Relaxed crystal structures

Ge3As2Te6 (R-3m), relaxed in vdW-DF3-opt2:
{"group": "R-3m", "cell": {"a": 4.16, "c": 59.858}, "sites": [["Ge", "3a", 0, 0, 0], ["Ge", "6c", 0, 0, 0.2745], ["As", "6c", 0, 0, 0.4517], ["Te", "6c", 0, 0, 0.0875], ["Te", "6c", 0, 0, 0.1891], ["Te", "6c", 0, 0, 0.3626]]}

ScGeTe3 (R-3), relaxed in vdW-DF3-opt2:
{"group": "R-3", "cell": {"a": 7.084, "c": 21.028}, "sites": [["Sc", "6c", 0, 0, 0.334], ["Ge", "6c", 0, 0, 0.0575], ["Te", "18f", -0.0016, 0.3555, 0.0892]]}

YGeTe (P-3m1), relaxed in vdW-DF3-opt2:
{"group": "P-3m1", "cell": {"a": 4.181, "c": 11.191}, "sites": [["Y", "2c", 0, 0, 0.2062], ["Ge", "2d", "1/3", "2/3", 0.0424], ["Te", "2d", "1/3", "2/3", 0.6391]]}

Y2Te3 (R-3m), relaxed in vdW-DF3-opt2:
{"group": "R-3m", "cell": {"a": 4.331, "c": 31.164}, "sites": [["Y", "6c", 0, 0, 0.3971], ["Te", "3a", 0, 0, 0], ["Te", "6c", 0, 0, 0.2181]]}

AlGeTe (P-3m1), relaxed in vdW-DF3-opt2:
{"group": "P-3m1", "cell": {"a": 4.057, "c": 11.87}, "sites": [["Al", "2d", "1/3", "2/3", 0.2445], ["Ge", "2d", "1/3", "2/3", 0.0358], ["Te", "2d", "1/3", "2/3", 0.646]]}

AlGeTe (P63mc), relaxed in vdW-DF3-opt2:
{"group": "P6_3mc", "cell": {"a": 4.079, "c": 23.496}, "sites": [["Al", "2a", 0, 0, 0.1275], ["Al", "2b", "1/3", "2/3", 0.8728], ["Ge", "2a", 0, 0, 0.2325], ["Ge", "2b", "1/3", "2/3", 0.7678], ["Te", "2b", "1/3", "2/3", 0.073], ["Te", "2b", "1/3", "2/3", 0.4274]]}

AlGeTe (R-3m), relaxed in vdW-DF3-opt2:
{"group": "R-3m", "cell": {"a": 4.076, "c": 70.968}, "sites": [["Al", "6c", 0, 0, 0.2696], ["Al", "6c", 0, 0, 0.482], ["Ge", "6c", 0, 0, 0.0174], ["Ge", "6c", 0, 0, 0.3044], ["Te", "6c", 0, 0, 0.4152], ["Te", "6c", 0, 0, 0.2029]]}
